Relaxed surfaces of YFeSi2 (P21/m)

Miller indices refer to the conventional cell with roughly a = 4.3 Å, b = 4.0 Å, c = 7.9 Å, beta = 103.7°. A slab's termination, or an adsorbate's site, needn't be the most stable one. Unless it was free, the lattice is the bulk crystal's, which may come from another functional.

A (111) slab with H added as an adsorbate (32 Fe, 1 H, 64 Si and 32 Y atoms, net moment 0.3 μB), relaxed in r2SCAN with the first 64 atoms held:
129
Lattice="13.5139 0 0 4.1369 15.081 0 0 0 24.2844" pbc="T T F"
Si 8.216 1.905 6.516
Si 12.62 5.634 6.458
Si 3.528 9.445 6.516
Si 7.932 13.175 6.458
Fe 4.215 0.29 6.712
Fe 8.633 4.107 6.651
Fe 13.04 7.831 6.712
Fe 3.944 11.648 6.651
Si 11.889 0.629 6.835
Si 2.786 4.396 6.835
Si 7.2 8.17 6.835
Si 11.611 11.937 6.835
Y 10.022 7.049 7.046
Y 5.334 14.59 7.046
Y 5.608 3.295 7.063
Si 10.855 4.224 7.139
Y 14.434 10.835 7.063
Si 6.167 11.765 7.139
Si 6.446 0.47 7.154
Si 15.271 8.01 7.154
Y 13.574 3.043 7.287
Si 7.271 5.836 7.343
Y 4.476 6.817 7.28
Y 8.885 10.584 7.287
Si 16.097 13.376 7.343
Y 13.302 14.357 7.28
Si 2.862 2.06 7.351
Si 11.688 9.601 7.351
Fe 10.275 2.086 7.586
Fe 14.677 5.864 7.561
Fe 5.587 9.627 7.586
Fe 9.988 13.404 7.561
Fe 7.649 1.648 8.828
Fe 12.086 5.471 8.784
Fe 2.961 9.188 8.828
Fe 7.398 13.012 8.784
Si 11.501 3.209 9.342
Si 2.397 6.933 9.336
Si 6.813 10.749 9.342
Si 11.223 14.473 9.336
Si 1.5 1.66 9.371
Si 5.912 5.428 9.371
Si 10.325 9.2 9.371
Si 14.737 12.968 9.371
Y 4.459 0.616 9.526
Y 8.867 4.374 9.496
Y 13.284 8.156 9.526
Y 4.179 11.915 9.496
Y 12.356 0.348 9.827
Si 9.716 1.509 9.771
Y 3.254 4.11 9.833
Si 14.123 5.284 9.762
Y 7.668 7.888 9.827
Si 5.028 9.05 9.771
Y 12.08 11.65 9.833
Si 9.435 12.825 9.762
Si 6.182 3.088 9.925
Si 10.595 6.858 9.913
Si 15.008 10.629 9.925
Si 5.906 14.399 9.913
Fe 13.543 3.132 10.307
Fe 4.428 6.886 10.313
Fe 8.855 10.673 10.307
Fe 13.253 14.427 10.313
Fe 10.923 2.606 11.466
Fe 1.805 6.359 11.473
Fe 6.238 10.147 11.467
Fe 10.636 13.895 11.482
Si 4.775 2.634 11.904
Y 12.097 5.378 11.949
Si 9.171 6.41 11.858
Si 13.583 10.168 11.873
Si 4.486 13.939 11.863
Si 10.326 0.439 12.012
Y 7.685 1.595 11.956
Si 1.23 4.206 12.029
Si 5.628 7.987 12.006
Y 2.99 9.134 11.954
Si 10.055 11.745 12.03
Y 7.408 12.919 11.951
Y 2.073 1.334 12.264
Y 10.893 8.873 12.255
Y 15.319 12.652 12.297
Si 5.032 0.282 12.419
Si 12.955 2.548 12.441
Si 9.441 4.059 12.414
Y 6.511 5.149 12.366
Si 3.851 6.261 12.421
Si 13.847 7.826 12.411
Si 8.269 10.108 12.446
Si 4.758 11.592 12.42
Si 12.682 13.807 12.44
Fe 12.399 0.304 12.939
Fe 7.718 7.899 12.86
Fe 3.261 4.001 13.013
Fe 12.089 11.544 13.009
Fe 14.17 3.617 14.215
Fe 5.044 7.384 14.169
Fe 9.494 11.136 14.24
Fe 13.913 14.919 14.19
Si 8.091 3.636 14.415
Si 12.486 7.422 14.435
Si 3.395 11.173 14.442
Si 7.81 14.957 14.435
Y 10.878 2.649 14.495
Y 1.769 6.435 14.485
Y 6.185 10.145 14.493
Y 10.609 13.969 14.502
Si 13.6 1.465 14.624
Si 4.473 5.271 14.624
Si 8.878 8.958 14.619
Si 13.326 12.786 14.649
Y 9.75 6.158 14.73
Y 14.151 9.964 14.744
Y 5.063 13.719 14.727
Si 8.182 1.287 14.936
Y 5.372 2.479 14.864
Si 12.557 5.081 14.944
Si 3.466 8.84 14.949
Si 7.869 12.616 14.947
Fe 2.315 1.643 15.084
Si 7.129 7.353 15.059
Fe 11.111 9.178 15.064
Si 11.836 0.01 15.24
Fe 15.546 12.888 15.158
Si 2.686 3.851 15.32
Si 11.558 11.375 15.335
Fe 6.609 5.119 15.387
H 5.946 4.032 16.391

A (111) slab with H added as an adsorbate (32 Fe, 1 H, 64 Si and 32 Y atoms, net moment 0.1 μB), relaxed in r2SCAN with the first 64 atoms held:
129
Lattice="13.5139 0 0 4.1369 15.081 0 0 0 24.2844" pbc="T T F"
Si 8.216 1.905 6.516
Si 12.62 5.634 6.458
Si 3.528 9.445 6.516
Si 7.932 13.175 6.458
Fe 4.215 0.29 6.712
Fe 8.633 4.107 6.651
Fe 13.04 7.831 6.712
Fe 3.944 11.648 6.651
Si 11.889 0.629 6.835
Si 2.786 4.396 6.835
Si 7.2 8.17 6.835
Si 11.611 11.937 6.835
Y 10.022 7.049 7.046
Y 5.334 14.59 7.046
Y 5.608 3.295 7.063
Si 10.855 4.224 7.139
Y 14.434 10.835 7.063
Si 6.167 11.765 7.139
Si 6.446 0.47 7.154
Si 15.271 8.01 7.154
Y 13.574 3.043 7.287
Si 7.271 5.836 7.343
Y 4.476 6.817 7.28
Y 8.885 10.584 7.287
Si 16.097 13.376 7.343
Y 13.302 14.357 7.28
Si 2.862 2.06 7.351
Si 11.688 9.601 7.351
Fe 10.275 2.086 7.586
Fe 14.677 5.864 7.561
Fe 5.587 9.627 7.586
Fe 9.988 13.404 7.561
Fe 7.649 1.648 8.828
Fe 12.086 5.471 8.784
Fe 2.961 9.188 8.828
Fe 7.398 13.012 8.784
Si 11.501 3.209 9.342
Si 2.397 6.933 9.336
Si 6.813 10.749 9.342
Si 11.223 14.473 9.336
Si 1.5 1.66 9.371
Si 5.912 5.428 9.371
Si 10.325 9.2 9.371
Si 14.737 12.968 9.371
Y 4.459 0.616 9.526
Y 8.867 4.374 9.496
Y 13.284 8.156 9.526
Y 4.179 11.915 9.496
Y 12.356 0.348 9.827
Si 9.716 1.509 9.771
Y 3.254 4.11 9.833
Si 14.123 5.284 9.762
Y 7.668 7.888 9.827
Si 5.028 9.05 9.771
Y 12.08 11.65 9.833
Si 9.435 12.825 9.762
Si 6.182 3.088 9.925
Si 10.595 6.858 9.913
Si 15.008 10.629 9.925
Si 5.906 14.399 9.913
Fe 13.543 3.132 10.307
Fe 4.428 6.886 10.313
Fe 8.855 10.673 10.307
Fe 13.253 14.427 10.313
Fe 10.926 2.6 11.474
Fe 1.812 6.36 11.48
Fe 6.239 10.146 11.474
Fe 10.636 13.904 11.479
Si 4.761 2.64 11.875
Y 12.085 5.367 11.945
Si 9.172 6.406 11.853
Si 13.582 10.172 11.883
Si 4.484 13.943 11.861
Si 10.328 0.44 12.014
Y 7.689 1.608 11.96
Si 1.225 4.207 12.02
Si 5.636 7.984 12.013
Y 2.996 9.145 11.963
Si 10.058 11.753 12.024
Y 7.413 12.926 11.952
Y 2.075 1.337 12.261
Y 6.49 5.119 12.287
Y 10.895 8.881 12.259
Y 15.31 12.655 12.28
Si 5.029 0.297 12.415
Si 12.961 2.542 12.438
Si 9.448 4.066 12.419
Si 3.855 6.285 12.442
Si 13.846 7.815 12.424
Si 4.756 11.606 12.413
Si 12.678 13.83 12.444
Si 8.269 10.109 12.451
Fe 12.387 0.288 12.982
Fe 3.26 4.033 12.994
Fe 7.703 7.854 12.953
Fe 12.094 11.569 13.005
Fe 14.195 3.617 14.206
Fe 5.077 7.406 14.199
Fe 9.506 11.175 14.224
Fe 13.914 14.955 14.204
Si 3.399 11.212 14.444
Si 7.804 14.976 14.437
Y 10.885 2.692 14.504
Si 8.09 3.663 14.454
Y 1.819 6.472 14.519
Si 12.501 7.477 14.463
Y 6.193 10.222 14.511
Y 10.604 13.996 14.499
Si 13.597 1.49 14.636
Si 4.506 5.266 14.641
Si 8.91 9.028 14.631
Si 13.325 12.819 14.648
Y 5.335 2.446 14.736
Y 9.745 6.2 14.696
Y 14.166 10.001 14.745
Y 5.061 13.745 14.721
Si 12.657 5.113 14.848
Si 8.156 1.328 14.948
Si 3.474 8.879 14.954
Si 7.881 12.641 14.951
Fe 2.315 1.661 15.082
Fe 6.723 5.389 15.132
Fe 11.135 9.219 15.082
Fe 15.555 12.959 15.104
Si 11.825 0.081 15.31
Si 2.731 3.857 15.311
Si 7.143 7.589 15.265
Si 11.563 11.411 15.332
H 11.376 4.852 15.794

A (111) slab (32 Fe, 64 Si and 32 Y atoms, net moment 0.1 μB), relaxed in r2SCAN with the first 64 atoms held:
128
Lattice="13.5139 0 0 4.1369 15.081 0 0 0 24.2844" pbc="T T F"
Si 8.216 1.905 6.516
Si 12.62 5.634 6.458
Si 3.528 9.445 6.516
Si 7.932 13.175 6.458
Fe 4.215 0.29 6.712
Fe 8.633 4.107 6.651
Fe 13.04 7.831 6.712
Fe 3.944 11.648 6.651
Si 11.889 0.629 6.835
Si 2.786 4.396 6.835
Si 7.2 8.17 6.835
Si 11.611 11.937 6.835
Y 10.022 7.049 7.046
Y 5.334 14.59 7.046
Y 5.608 3.295 7.063
Si 10.855 4.224 7.139
Y 14.434 10.835 7.063
Si 6.167 11.765 7.139
Si 6.446 0.47 7.154
Si 15.271 8.01 7.154
Y 13.574 3.043 7.287
Si 7.271 5.836 7.343
Y 4.476 6.817 7.28
Y 8.885 10.584 7.287
Si 16.097 13.376 7.343
Y 13.302 14.357 7.28
Si 2.862 2.06 7.351
Si 11.688 9.601 7.351
Fe 10.275 2.086 7.586
Fe 14.677 5.864 7.561
Fe 5.587 9.627 7.586
Fe 9.988 13.404 7.561
Fe 7.649 1.648 8.828
Fe 12.086 5.471 8.784
Fe 2.961 9.188 8.828
Fe 7.398 13.012 8.784
Si 11.501 3.209 9.342
Si 2.397 6.933 9.336
Si 6.813 10.749 9.342
Si 11.223 14.473 9.336
Si 1.5 1.66 9.371
Si 5.912 5.428 9.371
Si 10.325 9.2 9.371
Si 14.737 12.968 9.371
Y 4.459 0.616 9.526
Y 8.867 4.374 9.496
Y 13.284 8.156 9.526
Y 4.179 11.915 9.496
Y 12.356 0.348 9.827
Si 9.716 1.509 9.771
Y 3.254 4.11 9.833
Si 14.123 5.284 9.762
Y 7.668 7.888 9.827
Si 5.028 9.05 9.771
Y 12.08 11.65 9.833
Si 9.435 12.825 9.762
Si 6.182 3.088 9.925
Si 10.595 6.858 9.913
Si 15.008 10.629 9.925
Si 5.906 14.399 9.913
Fe 13.543 3.132 10.307
Fe 4.428 6.886 10.313
Fe 8.855 10.673 10.307
Fe 13.253 14.427 10.313
Fe 10.927 2.606 11.472
Fe 1.811 6.359 11.477
Fe 6.236 10.146 11.47
Fe 10.636 13.901 11.478
Si 4.759 2.632 11.873
Si 9.171 6.405 11.861
Si 13.585 10.173 11.874
Si 4.482 13.943 11.861
Si 10.327 0.442 12.014
Y 7.685 1.604 11.959
Si 1.232 4.208 12.023
Y 12.1 5.383 11.953
Si 5.636 7.984 12.015
Y 2.996 9.143 11.956
Si 10.057 11.749 12.024
Y 7.41 12.923 11.951
Y 2.07 1.336 12.259
Y 6.489 5.119 12.29
Y 10.897 8.876 12.258
Y 15.31 12.656 12.284
Si 5.027 0.292 12.413
Si 12.957 2.56 12.449
Si 9.442 4.064 12.417
Si 3.853 6.284 12.443
Si 13.854 7.831 12.414
Si 8.268 10.098 12.446
Si 4.753 11.605 12.412
Si 12.678 13.826 12.444
Fe 7.706 7.853 12.949
Fe 12.39 0.299 12.967
Fe 3.267 4.018 13
Fe 12.094 11.561 13.003
Fe 14.192 3.626 14.222
Fe 5.076 7.407 14.201
Fe 9.502 11.17 14.227
Fe 13.907 14.944 14.199
Si 8.083 3.652 14.445
Si 12.494 7.431 14.434
Si 3.391 11.202 14.436
Si 7.799 14.972 14.434
Y 10.88 2.675 14.508
Y 1.782 6.45 14.497
Y 6.187 10.217 14.501
Y 10.604 13.988 14.497
Si 13.596 1.482 14.633
Si 4.5 5.264 14.644
Si 8.909 9.021 14.632
Si 13.323 12.808 14.648
Y 5.329 2.441 14.74
Y 9.748 6.194 14.723
Y 14.158 9.984 14.74
Y 5.055 13.738 14.724
Si 3.462 8.867 14.948
Si 7.876 12.638 14.95
Si 8.154 1.319 14.95
Si 12.572 5.095 14.951
Fe 2.312 1.662 15.074
Fe 6.719 5.379 15.144
Fe 11.142 9.201 15.071
Fe 15.547 12.936 15.123
Si 11.822 0.055 15.286
Si 2.732 3.858 15.325
Si 7.139 7.583 15.259
Si 11.559 11.397 15.328

A (111) slab with N added as an adsorbate (32 Fe, 1 N, 64 Si and 32 Y atoms, net moment 0.3 μB), relaxed in r2SCAN with the first 64 atoms held:
129
Lattice="13.5139 0 0 4.1369 15.081 0 0 0 24.2844" pbc="T T F"
Si 8.216 1.905 6.516
Si 12.62 5.634 6.458
Si 3.528 9.445 6.516
Si 7.932 13.175 6.458
Fe 4.215 0.29 6.712
Fe 8.633 4.107 6.651
Fe 13.04 7.831 6.712
Fe 3.944 11.648 6.651
Si 11.889 0.629 6.835
Si 2.786 4.396 6.835
Si 7.2 8.17 6.835
Si 11.611 11.937 6.835
Y 10.022 7.049 7.046
Y 5.334 14.59 7.046
Y 5.608 3.295 7.063
Si 10.855 4.224 7.139
Y 14.434 10.835 7.063
Si 6.167 11.765 7.139
Si 6.446 0.47 7.154
Si 15.271 8.01 7.154
Y 13.574 3.043 7.287
Si 7.271 5.836 7.343
Y 4.476 6.817 7.28
Y 8.885 10.584 7.287
Si 16.097 13.376 7.343
Y 13.302 14.357 7.28
Si 2.862 2.06 7.351
Si 11.688 9.601 7.351
Fe 10.275 2.086 7.586
Fe 14.677 5.864 7.561
Fe 5.587 9.627 7.586
Fe 9.988 13.404 7.561
Fe 7.649 1.648 8.828
Fe 12.086 5.471 8.784
Fe 2.961 9.188 8.828
Fe 7.398 13.012 8.784
Si 11.501 3.209 9.342
Si 2.397 6.933 9.336
Si 6.813 10.749 9.342
Si 11.223 14.473 9.336
Si 1.5 1.66 9.371
Si 5.912 5.428 9.371
Si 10.325 9.2 9.371
Si 14.737 12.968 9.371
Y 4.459 0.616 9.526
Y 8.867 4.374 9.496
Y 13.284 8.156 9.526
Y 4.179 11.915 9.496
Y 12.356 0.348 9.827
Si 9.716 1.509 9.771
Y 3.254 4.11 9.833
Si 14.123 5.284 9.762
Y 7.668 7.888 9.827
Si 5.028 9.05 9.771
Y 12.08 11.65 9.833
Si 9.435 12.825 9.762
Si 6.182 3.088 9.925
Si 10.595 6.858 9.913
Si 15.008 10.629 9.925
Si 5.906 14.399 9.913
Fe 13.543 3.132 10.307
Fe 4.428 6.886 10.313
Fe 8.855 10.673 10.307
Fe 13.253 14.427 10.313
Fe 10.93 2.605 11.485
Fe 1.813 6.368 11.471
Fe 6.235 10.15 11.471
Fe 10.633 13.898 11.477
Si 4.748 2.63 11.862
Y 12.109 5.387 11.922
Si 9.175 6.389 11.883
Si 13.583 10.182 11.873
Y 7.41 12.917 11.947
Si 4.482 13.949 11.863
Si 10.33 0.435 12.002
Y 7.675 1.59 11.953
Si 1.233 4.212 12.014
Si 5.639 7.986 12.015
Y 3.002 9.152 11.955
Si 10.052 11.743 12.024
Y 2.064 1.337 12.262
Y 6.464 5.114 12.264
Y 10.901 8.865 12.276
Y 15.309 12.655 12.271
Si 5.021 0.289 12.412
Si 9.429 4.042 12.408
Si 3.85 6.293 12.436
Si 13.856 7.832 12.409
Si 8.269 10.083 12.443
Si 4.752 11.611 12.411
Si 12.676 13.821 12.436
Si 12.957 2.587 12.479
Fe 12.376 0.302 12.998
Fe 3.276 4.04 12.976
Fe 7.693 7.828 12.975
Fe 12.094 11.577 12.991
Fe 14.249 3.617 14.19
Fe 5.072 7.41 14.2
Fe 9.503 11.159 14.222
Fe 13.918 14.957 14.213
Si 7.993 3.623 14.353
Si 12.549 7.469 14.424
Si 3.395 11.218 14.44
Si 7.796 14.963 14.43
Y 1.812 6.463 14.487
Y 6.19 10.22 14.499
Y 10.594 13.978 14.49
Si 13.598 1.51 14.647
Y 10.85 2.741 14.648
Si 4.503 5.267 14.633
Si 8.904 9.022 14.632
Si 13.314 12.8 14.645
Y 5.314 2.434 14.725
Y 14.167 9.994 14.743
Y 5.054 13.749 14.721
Y 9.764 6.144 14.834
Si 3.467 8.879 14.949
Si 7.883 12.629 14.946
Si 8.122 1.331 14.966
Si 12.758 5.043 15.016
Fe 2.321 1.652 15.087
Fe 6.724 5.405 15.1
Fe 11.136 9.187 15.1
Fe 15.545 12.981 15.076
Si 11.848 0.089 15.341
Si 2.754 3.849 15.301
Si 7.115 7.608 15.296
Si 11.558 11.388 15.313
N 11.22 4.71 15.608
